Relaxed structures: InAs/In0.4375Al0.5625As on InP(110)

Each layer is strained to the substrate's lattice, and an alloy is one quasirandom cell.

A superlattice of the two layers (Al18As64In46), relaxed in r2SCAN:
128
Lattice="8.3226 0 0 0 11.77 0 0 0 34.1273" pbc="T T T"
As 2.08 4.326 1.013
As 6.242 4.291 0.998
In 4.178 5.879 1.026
As 6.24 10.21 1.002
In 4.181 0.043 1.057
In 8.302 0.041 1.05
In 8.306 5.877 1.052
As 2.081 10.286 1.128
As 4.164 7.276 3.25
In 6.241 8.833 3.24
As 4.166 1.412 3.286
As 8.318 1.41 3.282
In 2.081 2.954 3.253
In 6.242 2.956 3.261
As 8.321 7.282 3.263
In 2.083 8.828 3.293
As 2.081 4.351 5.468
As 6.242 4.355 5.475
In 0 5.892 5.479
In 4.162 5.893 5.478
As 2.082 10.228 5.501
As 6.242 10.223 5.463
In 4.164 11.768 5.485
In 8.321 11.769 5.486
As 4.163 1.409 7.688
As 8.322 1.407 7.694
In 2.082 2.947 7.68
In 6.242 2.95 7.689
As 0 7.289 7.69
As 4.162 7.283 7.702
In 2.083 8.825 7.707
In 6.241 8.827 7.682
In 4.164 0.005 9.895
In 8.321 0.004 9.906
As 2.081 4.346 9.894
As 6.243 4.341 9.911
In 4.164 5.886 9.923
In 8.321 5.884 9.897
As 2.082 10.238 9.908
As 6.242 10.233 9.891
As 0.001 1.392 12.129
As 4.162 1.401 12.107
In 2.08 2.938 12.101
In 6.244 2.939 12.126
As 0 7.297 12.099
As 4.163 7.291 12.142
In 2.083 8.832 12.114
In 6.241 8.834 12.104
As 2.083 4.359 14.296
As 6.241 4.359 14.33
In 0.001 5.892 14.304
As 2.087 10.21 14.34
As 6.238 10.218 14.329
In 0.003 11.763 14.349
In 4.16 11.762 14.311
In 4.162 5.897 14.369
As 4.165 1.425 16.496
As 8.321 1.462 16.525
In 2.098 2.982 16.518
As 8.322 7.28 16.519
In 2.109 8.79 16.545
In 6.219 8.788 16.524
In 6.225 2.988 16.562
As 4.169 7.19 16.67
In 4.182 0.043 18.71
In 8.302 0.046 18.718
As 2.177 4.449 18.691
Al 4.178 5.851 18.746
In 8.3 5.862 18.718
As 6.243 10.243 18.692
As 2.08 10.289 18.68
As 6.14 4.372 18.813
As 4.16 7.201 20.823
In 2.102 8.828 20.838
As 4.267 1.507 20.892
As 8.215 1.533 20.885
In 2.093 2.983 20.867
Al 6.226 2.985 20.86
As 0.002 7.287 20.913
In 6.221 8.823 20.883
As 2.085 10.543 22.839
Al 4.187 0.083 22.884
Al 8.289 0.093 22.885
As 6.24 4.445 22.867
Al 4.19 5.861 22.887
Al 8.29 5.863 22.89
As 2.078 4.559 22.98
As 6.229 10.433 22.984
As -0.001 1.645 24.812
As 4.159 1.621 24.8
As 8.213 7.392 24.8
In 2.101 8.827 24.842
Al 2.094 3.002 24.874
Al 6.227 2.993 24.871
As 4.274 7.306 24.89
Al 6.225 8.833 24.869
In 4.195 0.077 26.936
In 8.287 0.078 26.931
As 2.178 4.424 26.871
Al 4.193 5.851 26.916
In 8.29 5.858 26.936
As 6.241 10.218 26.878
As 6.142 4.319 26.963
As 2.081 10.329 26.967
As 4.162 7.182 29.004
As 4.273 1.514 29.135
As 8.213 1.547 29.11
In 2.097 3 29.089
Al 6.226 2.996 29.063
As 0.003 7.271 29.145
In 2.105 8.823 29.09
In 6.221 8.82 29.095
Al 4.191 0.088 31.124
Al 8.291 0.094 31.095
As 6.241 4.441 31.078
Al 4.192 5.861 31.076
Al 8.291 5.86 31.13
As 2.084 10.556 31.076
As 2.081 4.552 31.225
As 6.238 10.441 31.191
As 0.001 1.601 33.043
As 4.268 7.4 32.991
As 8.214 7.399 33.036
As 4.16 1.607 33.056
Al 2.08 2.969 33.107
Al 6.242 2.96 33.066
In 2.08 8.855 33.078
Al 6.241 8.862 33.088
